Relaxed structures from a DFT study of Sn on Si's site at the 30° Shockley partial in Si (Fd-3m)

They can include metastable forms and reference structures, such as a clean host or a free molecule. Learned potentials proposed many of the starting structures, and made any amorphous part.

The defect in the dipole's cell (Si575Sn, charge -2), relaxed in r2SCAN:
576
Lattice="20.5541 -18.8822 0.9265 19.5229 18.8822 -0.7957 0 0 15.3992" pbc="T T T"
Si 11.99 9.027 -0.319
Si 27.564 9.828 -0.266
Si 16.495 5.887 -0.157
Si 25.375 6.673 -0.181
Si 25.358 9.021 -0.187
Si 14.231 9.804 -0.205
Si 14.259 12.169 -0.18
Si 21.011 2.74 -0.053
Si 16.548 3.531 -0.089
Si 23.218 3.532 -0.078
Si 23.165 5.884 -0.132
Si 18.719 6.667 -0.13
Si 18.702 9.023 -0.145
Si 20.926 9.806 -0.14
Si 20.937 12.163 -0.109
Si 23.157 12.949 -0.133
Si 16.5 12.95 -0.119
Si 23.196 15.305 -0.065
Si 16.562 15.31 -0.043
Si 18.805 16.105 -0.017
Si 12.385 -0.414 0.149
Si 18.913 -0.4 0.083
Si 14.555 0.388 0.076
Si 21.116 0.387 0.061
Si 16.846 -3.539 0.215
Si 19.054 -2.752 0.189
Si 12.43 -2.78 0.275
Si 25.751 -2.749 0.261
Si 28.083 -6.667 0.408
Si 10.29 -6.034 0.44
Si 10.29 -3.725 0.442
Si 30.319 -5.843 0.51
Si 30.316 -3.455 0.452
Si 8.049 -6.723 0.557
Si 5.88 -2.773 0.674
Si 32.59 -2.72 0.82
Si 5.959 -0.393 0.852
Si 3.795 0.408 0.943
Si 39.573 -0.411 1.073
Si 37.389 0.397 1.128
Si 4.07 2.763 1.167
Si 6.339 3.528 1.249
Si 32.818 -0.376 1.266
Si 6.382 5.892 1.326
Si 33.115 3.608 1.429
Si 33.134 5.949 1.478
Si 8.631 6.647 1.521
Si 28.686 6.741 1.62
Si 28.682 9.074 1.639
Si 10.876 9.838 1.581
Si 9.193 -0.624 1.722
Si 10.953 2.692 1.681
Si 30.903 2.883 1.653
Si 13.134 5.877 1.678
Si 26.495 5.903 1.736
Si 15.354 9.026 1.732
Si 24.249 9.8 1.747
Si 24.337 2.747 1.848
Si 13.175 3.516 1.762
Si 26.535 3.549 1.787
Si 19.836 5.881 1.803
Si 15.364 6.665 1.754
Si 22.052 6.665 1.793
Si 22.033 9.018 1.782
Si 17.586 9.808 1.778
Si 24.253 12.149 1.774
Si 17.606 12.167 1.808
Si 19.836 12.952 1.826
Si 28.819 -0.379 1.949
Si 17.674 2.742 1.858
Si 19.89 3.527 1.862
Si 19.891 15.308 1.9
Si 22.116 16.105 1.885
Si 15.599 -0.402 2.047
Si 22.252 -0.403 1.984
Si 11.253 0.367 2.046
Si 17.802 0.39 2.006
Si 24.449 0.393 1.951
Si 17.971 -16.115 2.096
Si 20.196 -15.319 2.081
Si 20.18 -3.539 2.123
Si 15.732 -2.755 2.139
Si 22.395 -2.755 2.128
Si 20.246 -12.962 2.156
Si 15.824 -12.157 2.206
Si 22.476 -12.179 2.174
Si 15.825 -9.808 2.235
Si 22.492 -9.82 2.206
Si 18.042 -9.027 2.2
Si 18.02 -6.675 2.19
Si 24.711 -6.681 2.232
Si 20.237 -5.893 2.181
Si 13.534 -3.553 2.202
Si 26.896 -3.529 2.225
Si 30.883 0.617 2.248
Si 24.724 -9.043 2.253
Si 13.576 -5.905 2.251
Si 26.941 -5.891 2.308
Si 9.175 -2.884 2.333
Si 29.12 -2.706 2.309
Si 29.201 -9.854 2.405
Si 11.387 -9.059 2.352
Si 11.379 -6.722 2.377
Si 31.446 -6.664 2.466
Si 6.942 -5.954 2.501
Si 6.965 -3.616 2.549
Si 33.696 -5.906 2.656
Si 33.74 -3.541 2.729
Si 7.263 0.364 2.702
Si 36.01 -2.774 2.811
Si 2.731 -0.409 2.864
Si 0.545 0.398 2.915
Si 36.292 -0.419 3.032
Si 34.125 0.384 3.115
Si 7.484 2.704 3.157
Si 34.199 2.765 3.304
Si 32.026 6.718 3.423
Si 9.754 3.433 3.54
Si 29.785 3.721 3.543
Si 9.755 5.823 3.478
Si 29.784 6.031 3.543
Si 11.99 9.027 3.532
Si 11.989 6.648 3.578
Si 14.228 9.812 3.644
Si 27.574 9.823 3.588
Si 14.316 2.733 3.728
Si 27.644 2.773 3.71
Si 16.49 5.881 3.694
Si 23.172 5.886 3.717
Si 18.715 6.665 3.72
Si 25.382 6.678 3.668
Si 18.702 9.022 3.705
Si 25.363 9.028 3.663
Si 20.926 9.807 3.71
Si 14.25 12.182 3.668
Si 20.944 12.164 3.739
Si 23.167 12.95 3.715
Si 16.493 12.953 3.735
Si 27.688 0.405 3.843
Si 21.016 2.742 3.796
Si 16.541 3.524 3.764
Si 23.223 3.532 3.77
Si 16.548 15.313 3.811
Si 23.218 15.307 3.781
Si 18.789 16.105 3.836
Si 18.946 -0.398 3.925
Si 25.515 -0.398 3.911
Si 21.146 0.39 3.904
Si 21.283 -16.116 3.998
Si 16.885 -15.314 4.043
Si 23.524 -15.322 4.026
Si 19.059 -2.751 4.038
Si 14.444 0.385 3.956
Si 16.92 -12.958 4.113
Si 23.582 -12.963 4.102
Si 19.14 -12.173 4.09
Si 19.15 -9.816 4.122
Si 21.374 -9.035 4.128
Si 21.355 -6.679 4.114
Si 16.908 -5.894 4.116
Si 23.581 -5.899 4.142
Si 16.853 -3.542 4.063
Si 23.525 -3.543 4.074
Si 12.423 -2.775 4.133
Si 25.744 -2.744 4.114
Si 12.233 -0.43 4.055
Si 25.824 -12.189 4.168
Si 12.51 -9.832 4.247
Si 25.848 -9.822 4.191
Si 14.716 -9.029 4.17
Si 14.698 -6.681 4.164
Si 28.088 -9.039 4.304
Si 28.091 -6.661 4.257
Si 10.246 -5.911 4.298
Si 10.231 -3.551 4.307
Si 30.339 -3.454 4.291
Si 8.044 -6.716 4.412
Si 30.329 -5.841 4.353
Si 5.921 -2.792 4.517
Si 6.143 -0.431 4.641
Si 32.625 -2.734 4.652
Si 3.938 0.391 4.748
Si 30.929 0.612 4.712
Si 32.985 -0.402 5.011
Si 39.502 -0.409 4.952
Si 37.311 0.395 5.012
Si 4.09 2.755 5.007
Si 6.353 3.518 5.083
Si 33.131 3.613 5.25
Si 6.392 5.887 5.167
Si 33.14 5.951 5.324
Si 30.929 2.866 5.37
Si 8.636 6.647 5.366
Si 10.875 9.841 5.431
Si 10.925 2.678 5.547
Si 13.124 5.867 5.532
Si 28.688 6.731 5.501
Si 28.684 9.067 5.504
Si 13.159 3.501 5.617
Si 26.531 3.55 5.634
Si 26.492 5.903 5.589
Si 15.358 6.659 5.602
Si 22.053 6.665 5.641
Si 15.352 9.021 5.577
Si 22.031 9.017 5.632
Si 17.585 9.804 5.626
Si 24.247 9.798 5.598
Si 24.248 12.147 5.63
Si 28.978 -0.356 5.692
Si 17.678 2.743 5.705
Si 24.333 2.748 5.702
Si 19.893 3.529 5.71
Si 19.837 5.882 5.651
Si 17.609 12.163 5.653
Si 19.839 12.951 5.672
Si 19.896 15.308 5.74
Si 22.125 16.107 5.724
Si 17.822 0.392 5.829
Si 24.431 0.394 5.828
Si 20.187 -15.319 5.936
Si 15.629 -0.404 5.854
Si 22.238 -0.403 5.853
Si 17.959 -16.116 5.953
Si 20.24 -12.961 6.008
Si 22.471 -12.175 6.027
Si 18.019 -6.674 6.043
Si 20.236 -5.893 6.033
Si 20.178 -3.539 5.974
Si 15.737 -2.756 5.981
Si 22.392 -2.755 5.98
Si 11.099 0.348 5.996
Si 15.827 -12.155 6.052
Si 15.826 -9.806 6.085
Si 22.492 -9.815 6.056
Si 18.043 -9.026 6.051
Si 24.726 -9.035 6.104
Si 24.719 -6.672 6.081
Si 13.58 -5.909 6.093
Si 13.54 -3.557 6.05
Si 26.916 -3.51 6.069
Si 29.153 -2.687 6.139
Si 11.387 -9.066 6.175
Si 11.382 -6.729 6.177
Si 26.952 -5.878 6.154
Si 29.203 -9.853 6.253
Si 31.443 -6.659 6.318
Si 9.148 -2.871 6.313
Si 6.934 -5.953 6.358
Si 6.946 -3.618 6.43
Si 33.689 -5.901 6.513
Si 33.731 -3.534 6.593
Si 35.996 -2.768 6.671
Si 2.789 -0.406 6.655
Si 0.598 0.398 6.716
Si 7.1 0.393 6.657
Si 36.172 -0.404 6.92
Si 9.15 -0.619 6.97
Si 33.969 0.418 7.015
Si 7.455 2.723 7.027
Si 34.162 2.782 7.159
Si 9.748 5.829 7.332
Si 32.028 6.719 7.27
Si 9.739 3.442 7.396
Si 29.838 3.563 7.366
Si 29.822 5.92 7.378
Si 11.985 6.649 7.429
Si 11.989 9.028 7.381
Si 27.562 9.831 7.432
Si 16.494 5.887 7.543
Si 25.376 6.671 7.52
Si 25.358 9.021 7.513
Si 14.231 9.805 7.49
Si 14.258 12.17 7.509
Si 27.823 0.419 7.625
Si 14.329 2.734 7.573
Si 21.011 2.741 7.647
Si 27.651 2.767 7.55
Si 16.547 3.532 7.612
Si 23.219 3.532 7.622
Si 23.165 5.884 7.567
Si 18.719 6.668 7.57
Si 18.701 9.024 7.555
Si 20.925 9.807 7.561
Si 20.937 12.163 7.592
Si 23.156 12.949 7.567
Si 16.499 12.951 7.578
Si 23.195 15.305 7.636
Si 25.613 -0.395 7.722
Si 16.561 15.31 7.653
Si 18.804 16.106 7.679
Si 21.294 -16.116 7.841
Si 12.384 -0.413 7.85
Si 18.91 -0.4 7.782
Si 14.554 0.388 7.777
Si 21.111 0.387 7.758
Si 16.865 -15.317 7.897
Si 23.535 -15.324 7.866
Si 23.587 -12.965 7.945
Si 19.135 -12.174 7.941
Si 16.845 -3.54 7.914
Si 23.533 -3.537 7.92
Si 19.052 -2.752 7.888
Si 16.912 -12.959 7.965
Si 25.83 -12.195 8.012
Si 19.151 -9.817 7.971
Si 25.85 -9.826 8.038
Si 14.71 -9.033 8.02
Si 21.375 -9.034 7.978
Si 14.688 -6.684 8.016
Si 21.36 -6.677 7.963
Si 16.899 -5.893 7.967
Si 23.586 -5.894 7.99
Si 12.43 -2.78 7.975
Si 25.757 -2.743 7.957
Si 12.495 -9.817 8.096
Si 28.088 -6.66 8.107
Si 10.29 -6.033 8.139
Si 10.29 -3.725 8.142
Si 30.326 -3.445 8.145
Si 28.088 -9.04 8.152
Si 30.323 -5.836 8.206
Si 8.048 -6.721 8.257
Si 5.879 -2.772 8.375
Si 32.602 -2.725 8.519
Si 5.958 -0.392 8.553
Si 3.794 0.409 8.643
Si 39.569 -0.409 8.759
Si 37.384 0.398 8.803
Si 32.845 -0.383 8.939
Si 4.07 2.763 8.866
Si 6.338 3.528 8.949
Si 6.382 5.893 9.025
Si 33.115 3.609 9.125
Si 33.134 5.949 9.177
Si 8.631 6.648 9.22
Si 30.9 2.891 9.328
Si 28.691 6.732 9.299
Si 28.684 9.066 9.328
Si 10.875 9.841 9.281
Si 9.193 -0.624 9.424
Si 10.953 2.693 9.381
Si 13.133 5.878 9.378
Si 26.499 5.897 9.433
Si 15.353 9.029 9.43
Si 24.249 9.8 9.447
Si 24.342 2.746 9.545
Si 13.175 3.516 9.462
Si 26.544 3.542 9.486
Si 19.836 5.881 9.503
Si 15.363 6.668 9.453
Si 22.053 6.665 9.494
Si 22.033 9.017 9.482
Si 17.585 9.809 9.477
Si 24.253 12.149 9.474
Si 17.604 12.168 9.508
Si 19.834 12.953 9.526
Si 28.817 -0.381 9.622
Si 24.457 0.392 9.629
Si 17.674 2.742 9.558
Si 19.891 3.527 9.562
Si 19.888 15.31 9.599
Si 22.114 16.106 9.584
Si 15.6 -0.402 9.747
Si 22.258 -0.403 9.673
Si 11.253 0.368 9.747
Si 17.803 0.391 9.707
Si 17.967 -16.115 9.794
Si 20.193 -15.319 9.78
Si 20.181 -3.538 9.821
Si 15.732 -2.755 9.838
Si 22.396 -2.754 9.824
Si 30.892 0.613 9.807
Si 20.245 -12.962 9.854
Si 15.823 -12.156 9.905
Si 22.475 -12.179 9.873
Si 15.826 -9.808 9.934
Si 22.492 -9.82 9.904
Si 18.042 -9.027 9.899
Si 18.021 -6.675 9.889
Si 24.713 -6.68 9.93
Si 20.237 -5.892 9.879
Si 13.534 -3.554 9.901
Si 26.9 -3.526 9.921
Si 11.387 -9.062 10.049
Si 24.725 -9.041 9.952
Si 13.576 -5.906 9.95
Si 26.943 -5.888 10.006
Si 9.174 -2.884 10.034
Si 29.125 -2.702 10.002
Si 29.201 -9.853 10.104
Si 11.379 -6.724 10.075
Si 31.446 -6.66 10.165
Si 6.941 -5.954 10.201
Si 6.964 -3.616 10.25
Si 33.7 -5.918 10.351
Si 33.752 -3.559 10.422
Si 7.262 0.364 10.402
Si 36.016 -2.773 10.51
Si 2.723 -0.407 10.561
Si 0.534 0.398 10.61
Si 36.314 -0.417 10.714
Si 34.153 0.383 10.792
Si 7.484 2.705 10.857
Si 34.191 2.766 11.007
Si 32.027 6.718 11.122
Si 9.754 3.433 11.239
Si 29.783 3.731 11.229
Si 9.755 5.824 11.178
Si 29.779 6.038 11.23
Si 11.989 9.029 11.232
Si 11.989 6.649 11.278
Si 14.228 9.812 11.345
Si 27.578 9.815 11.283
Si 14.316 2.733 11.427
Si 27.649 2.763 11.415
Si 16.489 5.882 11.393
Si 23.175 5.883 11.415
Si 18.715 6.665 11.42
Si 25.386 6.675 11.365
Si 18.701 9.023 11.404
Si 25.365 9.025 11.361
Si 20.925 9.807 11.41
Si 14.25 12.18 11.37
Si 20.943 12.165 11.439
Si 16.492 12.954 11.435
Si 23.166 12.951 11.415
Si 27.672 0.389 11.53
Si 21.019 2.742 11.494
Si 16.54 3.525 11.463
Si 23.227 3.53 11.468
Si 16.547 15.314 11.514
Si 23.216 15.308 11.481
Si 18.788 16.106 11.538
Si 18.952 -0.398 11.622
Si 25.5 -0.403 11.596
Si 21.154 0.389 11.599
Si 21.28 -16.116 11.697
Si 16.879 -15.314 11.744
Si 23.523 -15.323 11.725
Si 19.061 -2.751 11.736
Si 14.446 0.385 11.656
Si 16.92 -12.956 11.812
Si 23.581 -12.964 11.801
Si 19.141 -12.173 11.788
Si 19.15 -9.816 11.82
Si 21.374 -9.036 11.826
Si 21.354 -6.68 11.812
Si 16.909 -5.893 11.815
Si 23.578 -5.902 11.84
Si 16.854 -3.541 11.762
Si 23.523 -3.546 11.771
Si 12.423 -2.776 11.832
Si 25.741 -2.749 11.81
Si 12.234 -0.431 11.755
Si 25.824 -12.19 11.867
Si 12.51 -9.832 11.945
Si 25.848 -9.823 11.89
Si 14.717 -9.028 11.869
Si 14.698 -6.679 11.863
Si 28.088 -9.04 12.003
Si 28.091 -6.661 11.956
Si 10.247 -5.913 11.997
Si 10.231 -3.553 12.006
Si 30.339 -3.443 11.993
Si 8.046 -6.722 12.109
Si 30.33 -5.835 12.054
Si 5.92 -2.792 12.217
Si 6.138 -0.43 12.341
Si 32.652 -2.778 12.354
Si 3.931 0.391 12.447
Sn 30.944 0.579 12.464
Si 33.183 -0.501 12.721
Si 39.497 -0.407 12.654
Si 37.304 0.394 12.715
Si 4.089 2.755 12.706
Si 6.352 3.518 12.782
Si 6.39 5.886 12.866
Si 33.15 3.649 12.958
Si 33.158 5.978 13.026
Si 30.927 3.025 13.113
Si 8.635 6.646 13.065
Si 10.874 9.841 13.131
Si 10.925 2.678 13.247
Si 13.124 5.867 13.231
Si 28.691 6.727 13.201
Si 28.685 9.063 13.203
Si 13.159 3.501 13.316
Si 26.531 3.549 13.333
Si 19.838 5.881 13.35
Si 26.494 5.902 13.289
Si 15.358 6.66 13.303
Si 22.055 6.664 13.339
Si 15.351 9.022 13.279
Si 22.033 9.016 13.33
Si 17.585 9.804 13.326
Si 24.248 9.798 13.296
Si 24.249 12.146 13.328
Si 17.679 2.743 13.404
Si 24.334 2.746 13.402
Si 19.894 3.528 13.409
Si 17.608 12.164 13.354
Si 19.838 12.952 13.372
Si 19.896 15.309 13.441
Si 22.124 16.107 13.424
Si 28.819 -0.436 13.451
Si 17.826 0.392 13.528
Si 24.436 0.393 13.528
Si 20.184 -15.321 13.636
Si 15.632 -0.404 13.553
Si 22.242 -0.402 13.553
Si 17.955 -16.118 13.652
Si 20.238 -12.964 13.708
Si 22.468 -12.179 13.726
Si 18.023 -6.669 13.743
Si 20.239 -5.89 13.732
Si 13.541 -3.557 13.75
Si 20.18 -3.537 13.674
Si 15.738 -2.756 13.68
Si 22.395 -2.754 13.679
Si 11.1 0.348 13.695
Si 15.841 -12.137 13.752
Si 15.834 -9.793 13.785
Si 22.487 -9.822 13.755
Si 18.049 -9.019 13.751
Si 24.719 -9.046 13.804
Si 24.706 -6.687 13.78
Si 13.581 -5.909 13.793
Si 26.89 -3.546 13.77
Si 11.388 -9.066 13.875
Si 11.383 -6.73 13.877
Si 26.936 -5.903 13.854
Si 29.117 -2.74 13.851
Si 29.202 -9.854 13.953
Si 31.441 -6.659 14.019
Si 9.148 -2.872 14.011
Si 6.935 -5.957 14.056
Si 6.947 -3.621 14.128
Si 33.691 -5.912 14.223
Si 33.737 -3.549 14.309
Si 35.997 -2.767 14.377
Si 2.784 -0.406 14.357
Si 0.591 0.398 14.42
Si 7.098 0.393 14.355
Si 36.191 -0.405 14.648
Si 9.15 -0.619 14.667
Si 33.994 0.412 14.75
Si 7.455 2.723 14.727
Si 34.164 2.782 14.861
Si 9.748 5.829 15.031
Si 32.028 6.724 14.973
Si 9.738 3.442 15.095
Si 29.823 3.595 15.111
Si 29.815 5.944 15.102
Si 11.985 6.649 15.128
Si 14.329 2.733 15.272
Si 27.643 2.772 15.255
Si 25.589 -0.398 15.447
Si 27.785 0.422 15.374
Si 21.293 -16.116 15.54
Si 16.866 -15.317 15.598
Si 23.534 -15.326 15.565
Si 23.586 -12.967 15.645
Si 19.136 -12.175 15.642
Si 23.528 -3.54 15.622
Si 16.913 -12.958 15.665
Si 25.829 -12.197 15.712
Si 19.15 -9.817 15.672
Si 25.848 -9.829 15.738
Si 14.711 -9.03 15.721
Si 21.374 -9.035 15.678
Si 14.688 -6.681 15.717
Si 21.358 -6.678 15.663
Si 16.9 -5.892 15.667
Si 23.583 -5.898 15.691
Si 12.496 -9.813 15.798
Si 28.086 -9.045 15.853
